Relaxed crystal structures

ZnRe2O8 (P-3m1), relaxed in vdW-DF3-opt2:
{"group": "P-3m1", "cell": {"a": 5.756, "c": 6.138}, "sites": [["Zn", "1a", 0, 0, 0], ["Re", "2d", "1/3", "2/3", 0.287], ["O", "2d", "1/3", "2/3", 0.568], ["O", "6i", 0.1681, 0.8319, 0.1939]]}

Rb2Zn2O3 (C2/m), relaxed in vdW-DF3-opt2:
{"group": "C2/m", "cell": {"a": 11.304, "b": 3.44, "c": 7.113, "beta": 124.12}, "sites": [["Rb", "4i", 0.4325, 0, 0.6522], ["Zn", "4i", 0.1913, 0, 0.0781], ["O", "2a", 0, 0, 0], ["O", "4i", 0.1983, 0, 0.786]]}

Rb2Zn2O3 (P21/c), relaxed in vdW-DF3-opt2:
{"group": "P2_1/c", "cell": {"a": 5.926, "b": 6.213, "c": 6.605, "beta": 113.79}, "sites": [["Rb", "4e", 0.3136, 0.6228, 0.0767], ["Zn", "4e", 0.1664, 0.1108, 0.9243], ["O", "2b", 0.5, 0, 0], ["O", "4e", 0.0912, 0.144, 0.1981]]}

Mg2ZnO3 (P-3m1), relaxed in vdW-DF3-opt2:
{"group": "P-3m1", "cell": {"a": 3.006, "c": 7.337}, "sites": [["Mg", "2d", "1/3", "2/3", 0.3341], ["Zn", "1a", 0, 0, 0], ["O", "1b", 0, 0, 0.5], ["O", "2d", "1/3", "2/3", 0.8277]]}

Mg4ZnO5 (C2/m), relaxed in vdW-DF3-opt2:
{"group": "C2/m", "cell": {"a": 9.935, "b": 2.998, "c": 7.337, "beta": 119.53}, "sites": [["Mg", "4i", 0.2019, 0, 0.7996], ["Mg", "4i", 0.4019, 0, 0.6023], ["Zn", "2a", 0, 0, 0], ["O", "2c", 0, 0, 0.5], ["O", "4i", 0.2015, 0, 0.3034], ["O", "4i", 0.397, 0, 0.1024]]}

Mg4ZnO5 (I4/m), relaxed in vdW-DF3-opt2:
{"group": "I4/m", "cell": {"a": 6.704, "c": 4.235}, "sites": [["Mg", "8h", 0.2002, 0.398, 0], ["Zn", "2a", 0, 0, 0], ["O", "2b", 0, 0, 0.5], ["O", "8h", 0.3044, 0.1027, 0]]}

BaZn2O3 (Immm), relaxed in vdW-DF3-opt2:
{"group": "Immm", "cell": {"a": 3.513, "b": 4.336, "c": 10.514}, "sites": [["Ba", "2a", 0, 0, 0], ["Zn", "4i", 0, 0, 0.3115], ["O", "2c", 0.5, 0.5, 0], ["O", "4j", 0.5, 0, 0.2122]]}

BaZn2O3 (Cmc21), relaxed in vdW-DF3-opt2:
{"group": "Cmc2_1", "cell": {"a": 10.576, "b": 6.08, "c": 5.598}, "sites": [["Ba", "4a", 0, 0.709, 0.27], ["Zn", "8b", 0.1781, 0.1703, 0.2786], ["O", "8b", 0.2104, 0.1166, 0.6214], ["O", "4a", 0, 0.2725, 0.2525]]}

ZnTiO3 (R3c), relaxed in vdW-DF3-opt2:
{"group": "R3c", "cell": {"a": 5.1, "c": 13.763}, "sites": [["Zn", "6a", 0, 0, 0.2829], ["Ti", "6a", 0, 0, 0.0044], ["O", "18b", 0.0438, 0.3431, 0.0677]]}
